Relaxed surfaces of NiZnAu (P4mm)

Miller indices refer to the conventional cell with roughly a = 2.8 Å, c = 10.3 Å. A slab's termination, or an adsorbate's site, needn't be the most stable one. Unless it was free, the lattice is the bulk crystal's, which may come from another functional.

A (001) slab (2 Au, 2 Ni and 2 Zn atoms), relaxed in RPBE with the first 2 atoms held:
6
Lattice="2.8706 0 0 0 2.8706 0 0 0 22.5741" pbc="T T F"
Zn 1.435 1.435 10.414
Ni 0 0 11.953
Au 1.435 1.435 7.155
Ni 0 0 8.948
Zn 1.435 1.435 13.523
Au 0 0 15.457

A (001) slab with OH added as an adsorbate (8 Au, 1 H, 8 Ni, 1 O and 8 Zn atoms), relaxed in RPBE with the first 12 atoms held:
26
Lattice="5.7413 0 0 0 5.7413 0 0 0 22.5741" pbc="T T F"
Au 0 0 5.867
Au 2.871 0 5.867
Au 0 2.871 5.867
Au 2.871 2.871 5.867
Zn 1.435 1.435 7.801
Zn 4.306 1.435 7.801
Zn 1.435 4.306 7.801
Zn 4.306 4.306 7.801
Ni 0 0 9.371
Ni 2.871 0 9.371
Ni 0 2.871 9.371
Ni 2.871 2.871 9.371
Zn 1.436 4.297 10.85
Zn 1.436 1.443 10.851
Zn 4.307 1.418 10.95
Zn 4.307 4.323 10.949
Ni 0.067 2.871 12.355
Ni 2.806 2.871 12.358
Ni 0.142 5.739 12.387
Ni 2.732 5.74 12.384
Au 4.308 1.43 14.032
Au 4.308 4.31 14.033
Au 1.442 1.39 14.297
Au 1.442 4.349 14.301
O 1.353 2.871 15.999
H 2.245 2.869 16.389

A (001) slab with OH added as an adsorbate (8 Au, 1 H, 8 Ni, 1 O and 8 Zn atoms), relaxed in RPBE with the first 16 atoms held:
26
Lattice="5.7413 0 0 0 5.7413 0 0 0 22.5741" pbc="T T F"
Au 1.435 1.435 5.905
Au 4.306 1.435 5.905
Au 1.435 4.306 5.905
Au 4.306 4.306 5.905
Ni 0 0 7.698
Ni 2.871 0 7.698
Ni 0 2.871 7.698
Ni 2.871 2.871 7.698
Zn 1.435 1.435 9.164
Zn 4.306 1.435 9.164
Zn 1.435 4.306 9.164
Zn 4.306 4.306 9.164
Ni 0 0 10.703
Ni 2.871 0 10.703
Ni 0 2.871 10.703
Ni 2.871 2.871 10.703
Zn 1.435 1.417 12.267
Zn 4.306 1.375 12.307
Zn 1.435 4.323 12.271
Zn 4.306 4.365 12.304
Au 2.874 2.871 14.122
Au 5.738 2.871 14.122
Au 2.923 0.004 14.311
Au 5.689 0.004 14.311
O 1.435 5.647 16.041
H 1.435 0.797 16.436
